Relaxed surfaces of EuCuSb (P63/mmc)

Miller indices refer to the conventional cell with roughly a = 4.5 Å, c = 8.5 Å. A slab's termination, or an adsorbate's site, needn't be the most stable one. Unless it was free, the lattice is the bulk crystal's, which may come from another functional.

A (10-15) slab (14 Cu, 14 Eu and 14 Sb atoms, net moment 98.5 μB), relaxed in r2SCAN+rVV10 with the first 15 atoms held:
42
Lattice="4.4476 0 0 2.2238 21.0313 0 0 0 26.1653" pbc="T T F"
Sb 4.448 8.948 11.47
Eu 4.448 3.396 11.599
Sb 2.224 18.875 11.728
Cu 4.448 17.7 12.244
Eu 4.448 12.148 12.373
Cu 4.448 6.596 12.502
Sb 2.224 5.421 13.018
Eu 4.448 20.9 13.147
Sb 4.448 15.348 13.276
Cu 2.224 14.173 13.792
Eu 2.224 8.621 13.921
Cu 2.224 3.069 14.05
Sb 4.448 1.894 14.566
Eu 2.224 17.373 14.695
Sb 2.224 11.821 14.824
Eu 4.448 1.88 7.912
Cu 2.224 16.949 8.03
Sb 4.448 15.989 8.329
Eu 4.448 10.485 8.63
Sb 4.448 4.97 8.653
Cu 2.224 3.764 9.175
Eu 4.448 19.06 9.279
Cu 4.448 13.661 9.373
Sb 2.224 12.481 9.861
Eu 2.224 6.876 10.005
Sb 2.224 1.324 10.143
Cu 4.448 0.105 10.544
Cu 2.224 10.068 10.807
Eu 2.224 15.649 10.794
Eu 4.448 5.104 15.497
Cu 4.448 10.682 15.474
Cu 2.224 20.538 15.562
Sb 4.448 19.392 16.11
Eu 4.448 13.891 16.253
Sb 4.448 8.266 16.438
Eu 2.224 1.576 16.941
Cu 2.224 7.077 16.933
Cu 4.448 16.984 17.051
Sb 2.224 15.756 17.441
Eu 2.224 10.28 17.65
Sb 2.224 4.69 17.895
Cu 4.448 3.805 18.259

A (11-20) slab (10 Cu, 10 Eu and 10 Sb atoms, net moment 70 μB), relaxed in r2SCAN+rVV10:
30
Lattice="7.7034 0 0 0 8.4511 0 0 0 24.3552" pbc="T T F"
Sb 1.397 2.113 7.584
Sb 6.307 6.338 7.584
Eu 3.852 0 7.794
Eu 3.852 4.226 7.794
Cu 6.642 2.113 7.997
Cu 1.061 6.338 7.997
Eu 0 0 9.898
Cu 2.486 2.113 9.917
Eu 0 4.226 9.898
Cu 5.217 6.338 9.917
Sb 5.071 2.113 9.969
Sb 2.632 6.338 9.969
Eu 3.852 0 12.178
Sb 1.278 2.113 12.178
Cu 6.425 2.113 12.178
Eu 3.852 4.226 12.178
Cu 1.278 6.338 12.178
Sb 6.425 6.338 12.178
Cu 2.486 2.113 14.438
Sb 5.071 2.113 14.386
Sb 2.632 6.338 14.386
Cu 5.217 6.338 14.438
Eu 0 0 14.457
Eu 0 4.226 14.457
Cu 6.642 2.113 16.358
Cu 1.061 6.338 16.358
Eu 3.852 0 16.561
Eu 3.852 4.226 16.561
Sb 1.397 2.113 16.771
Sb 6.307 6.338 16.771

A (11-27) slab (20 Cu, 20 Eu and 20 Sb atoms, net moment 140.1 μB), relaxed in r2SCAN+rVV10 with the first 24 atoms held:
60
Lattice="7.7034 0 0 3.8517 17.7127 0 0 0 25.8049" pbc="T T F"
Sb 6.42 12.919 10.913
Cu 8.987 12.919 10.913
Eu 3.852 8.003 11.178
Sb 1.284 3.086 11.444
Cu 6.42 3.086 11.444
Eu 7.703 15.882 11.709
Sb 2.568 10.965 11.974
Cu 5.136 10.965 11.974
Eu 7.703 6.048 12.239
Cu 2.568 1.132 12.505
Sb 5.136 1.132 12.505
Eu 3.852 13.927 12.77
Sb 6.42 9.011 13.035
Cu 8.987 9.011 13.035
Eu 3.852 4.094 13.3
Sb 5.136 16.89 13.566
Cu 10.271 16.89 13.566
Eu 7.703 11.973 13.831
Sb 2.568 7.056 14.096
Cu 5.136 7.056 14.096
Eu 7.703 2.14 14.361
Cu 6.42 14.936 14.627
Sb 8.987 14.936 14.627
Eu 3.852 10.019 14.892
Sb 6.294 1.29 7.809
Cu 0.964 0.669 7.867
Eu 7.77 13.968 8.173
Cu 2.87 8.582 8.426
Sb 5.259 9.186 8.361
Eu 7.573 4.061 8.616
Sb 6.501 16.81 8.771
Cu 9.075 16.9 8.807
Eu 3.833 11.852 9.165
Sb 8.916 6.956 9.308
Cu 6.342 7.072 9.348
Eu 3.827 2.053 9.576
Cu 5.168 14.897 9.844
Sb 10.319 14.87 9.825
Eu 7.761 9.898 10.086
Cu 2.54 5.06 10.383
Sb 5.096 5.073 10.427
Eu 7.701 0.122 10.602
Sb 6.444 5.109 15.183
Cu 1.316 5.139 15.287
Eu 3.855 0.208 15.464
Sb 5.087 12.988 15.729
Cu 10.242 12.969 15.707
Eu 7.754 8.133 15.98
Cu 5.218 3.094 16.243
Sb 2.669 3.17 16.34
Eu 3.872 16.01 16.387
Cu 6.346 10.964 16.749
Sb 8.925 11.067 16.797
Eu 3.865 6.197 16.909
Cu 1.158 1.226 16.975
Sb 6.367 1.062 17.375
Eu 7.625 13.898 17.369
Cu 2.891 9.451 17.663
Sb 5.276 8.861 17.758
Eu 7.704 3.953 17.906

A (22-41) slab (20 Cu, 20 Eu and 20 Sb atoms, net moment 140 μB), relaxed in r2SCAN+rVV10 with the first 24 atoms held:
60
Lattice="7.7034 0 0 3.8517 17.0479 0 0 0 26.2084" pbc="T T F"
Eu 3.852 12.278 11.037
Sb 6.42 14.373 11.313
Cu 8.987 14.373 11.313
Eu 3.852 16.468 11.588
Cu 2.568 1.515 11.864
Sb 5.136 1.515 11.864
Eu 7.703 3.609 12.14
Sb 2.568 5.704 12.415
Cu 5.136 5.704 12.415
Eu 7.703 7.799 12.691
Cu 2.568 9.893 12.966
Sb 5.136 9.893 12.966
Eu 7.703 11.988 13.242
Cu 5.136 14.083 13.518
Sb 10.271 14.083 13.518
Eu 7.703 16.178 13.793
Sb 1.284 1.224 14.069
Cu 6.42 1.224 14.069
Eu 3.852 3.319 14.344
Cu 1.284 5.414 14.62
Sb 6.42 5.414 14.62
Eu 3.852 7.509 14.896
Cu 6.42 9.603 15.171
Sb 8.987 9.603 15.171
Sb 2.452 6.22 7.838
Eu 7.724 4.092 7.917
Cu 4.904 6.232 8.274
Eu 7.716 8.336 8.343
Sb 5.248 10.436 8.399
Cu 2.8 10.494 8.84
Eu 7.655 12.547 8.915
Sb 10.113 14.612 8.989
Cu 4.857 14.648 9.374
Eu 7.777 16.793 9.443
Sb 1.35 1.717 9.569
Cu 6.513 1.877 9.766
Eu 3.819 3.881 9.91
Cu 1.361 5.968 10.169
Sb 6.468 5.982 10.227
Eu 3.838 8.101 10.441
Cu 6.332 10.175 10.72
Sb 8.917 10.169 10.769
Eu 3.938 11.77 15.592
Sb 6.448 13.839 15.762
Cu 9.04 13.797 15.753
Eu 3.764 15.915 15.808
Cu 2.477 0.776 16.343
Sb 5.049 1.055 16.277
Eu 7.825 2.898 16.623
Cu 4.866 5.14 16.557
Sb 2.421 5.143 16.918
Eu 7.702 7.217 17.007
Cu 2.867 9.389 17.105
Sb 5.316 9.287 17.482
Eu 7.748 11.465 17.559
Cu 4.913 14.501 17.885
Sb 10.251 13.44 17.997
Cu 6.682 0.476 18.078
Eu 7.912 15.666 18.138
Sb 1.343 0.045 18.594

A (11-26) slab (18 Cu, 18 Eu and 18 Sb atoms, net moment 126.1 μB), relaxed in r2SCAN+rVV10 with the first 24 atoms held:
54
Lattice="7.7034 0 0 0 15.794 0 0 0 25.5743" pbc="T T F"
Eu 3.852 6.401 10.705
Eu 0 14.298 10.705
Cu 1.284 1.513 11.3
Sb 6.42 1.513 11.3
Cu 2.568 9.41 11.3
Sb 5.136 9.41 11.3
Eu 0 4.522 11.895
Eu 3.852 12.419 11.895
Sb 1.284 7.531 12.49
Cu 6.42 7.531 12.49
Sb 2.568 15.428 12.49
Cu 5.136 15.428 12.49
Eu 3.852 2.643 13.085
Eu 0 10.54 13.085
Cu 2.568 5.653 13.68
Sb 5.136 5.653 13.68
Cu 1.284 13.55 13.68
Sb 6.42 13.55 13.68
Eu 0 0.765 14.275
Eu 3.852 8.662 14.275
Sb 1.284 3.774 14.869
Cu 6.42 3.774 14.869
Sb 2.568 11.671 14.869
Cu 5.136 11.671 14.869
Sb 2.456 7.383 7.846
Sb 1.395 15.279 7.846
Cu 4.828 6.755 7.932
Cu 6.727 14.652 7.932
Eu 0.137 2.307 8.412
Eu 3.715 10.204 8.412
Sb 6.51 5.243 8.933
Sb 5.045 13.14 8.933
Cu 1.376 5.346 8.964
Cu 2.475 13.243 8.964
Eu 3.888 0.348 9.502
Eu 7.667 8.245 9.502
Cu 5.169 3.415 10.111
Cu 6.386 11.312 10.111
Sb 2.614 3.421 10.163
Sb 1.237 11.318 10.163
Eu 0.002 6.817 15.509
Eu 3.85 14.714 15.509
Cu 2.495 1.845 16.083
Cu 1.357 9.742 16.083
Sb 5.046 1.942 16.162
Sb 6.509 9.839 16.162
Eu 3.865 4.995 16.557
Eu 7.691 12.892 16.557
Cu 6.546 0.04 16.946
Cu 5.009 7.937 16.946
Sb 2.511 7.815 17.37
Sb 1.34 15.712 17.37
Eu 7.692 2.839 17.667
Eu 3.863 10.736 17.667

A (11-23) slab (24 Cu, 24 Eu and 24 Sb atoms, net moment 168 μB), relaxed in r2SCAN+rVV10:
72
Lattice="11.4352 0 0 -5.1895 14.5066 0 0 0 25.9328" pbc="T T F"
Eu 3.071 1.07 7.891
Sb -1.951 5.945 8.036
Sb -4.425 13.367 8.045
Cu -2.85 8.202 8.452
Cu -0.092 1.144 8.562
Eu 6.236 6.29 8.682
Eu 3.697 13.688 8.678
Sb 0.412 13.898 8.899
Sb 3.039 6.529 8.983
Cu 3.781 4.155 9.248
Cu 1.138 11.555 9.34
Eu 0.495 4.384 9.415
Eu -2.076 11.544 9.445
Sb 6.893 9.391 9.847
Sb 9.516 2.135 9.95
Cu 8.603 4.523 9.935
Cu 6.075 11.809 9.861
Eu 6.236 2.303 10.34
Eu 3.625 9.428 10.312
Cu 1.279 7.2 10.744
Sb 0.381 9.609 10.702
Sb 2.937 2.369 10.811
Cu -1.315 14.459 10.781
Eu -2.047 7.39 11.159
Eu 0.54 0.154 11.264
Cu 6.103 7.681 11.638
Sb 4.32 12.453 11.624
Cu 8.694 0.402 11.678
Sb 6.924 5.238 11.745
Eu 3.636 5.42 12.127
Eu 1.057 12.674 12.088
Cu 1.215 3.161 12.541
Sb 0.358 5.561 12.533
Cu -1.292 10.402 12.487
Sb -2.201 12.802 12.544
Eu 6.788 10.595 12.936
Eu 9.355 3.361 12.997
Sb 6.909 1.154 13.389
Cu 5.999 3.554 13.446
Sb 4.349 8.395 13.4
Cu 3.492 10.796 13.391
Eu 3.65 1.282 13.845
Eu 1.071 8.536 13.805
Sb -2.217 8.719 14.188
Sb 0.387 1.503 14.309
Cu -1.395 6.275 14.295
Cu -3.987 13.554 14.255
Eu 4.167 13.802 14.669
Eu 6.754 6.566 14.774
Sb 1.77 11.587 15.122
Sb 4.327 4.347 15.23
Cu 3.428 6.757 15.188
Cu 0.833 14.004 15.152
Eu 1.083 4.528 15.62
Eu -1.529 11.653 15.593
Cu 7.539 9.433 15.998
Sb 6.626 11.821 15.983
Cu 10.067 2.147 16.072
Sb 9.25 4.565 16.086
Eu 6.783 2.412 16.488
Eu 4.212 9.572 16.518
Cu 3.57 2.401 16.592
Cu 0.926 9.801 16.685
Sb 1.668 7.427 16.95
Sb 4.295 0.058 17.034
Eu 1.01 0.268 17.255
Eu -1.528 7.666 17.251
Cu 4.799 12.812 17.371
Cu 7.557 5.754 17.481
Sb 9.132 0.589 17.888
Sb 6.658 8.011 17.897
Eu 1.636 12.886 18.042
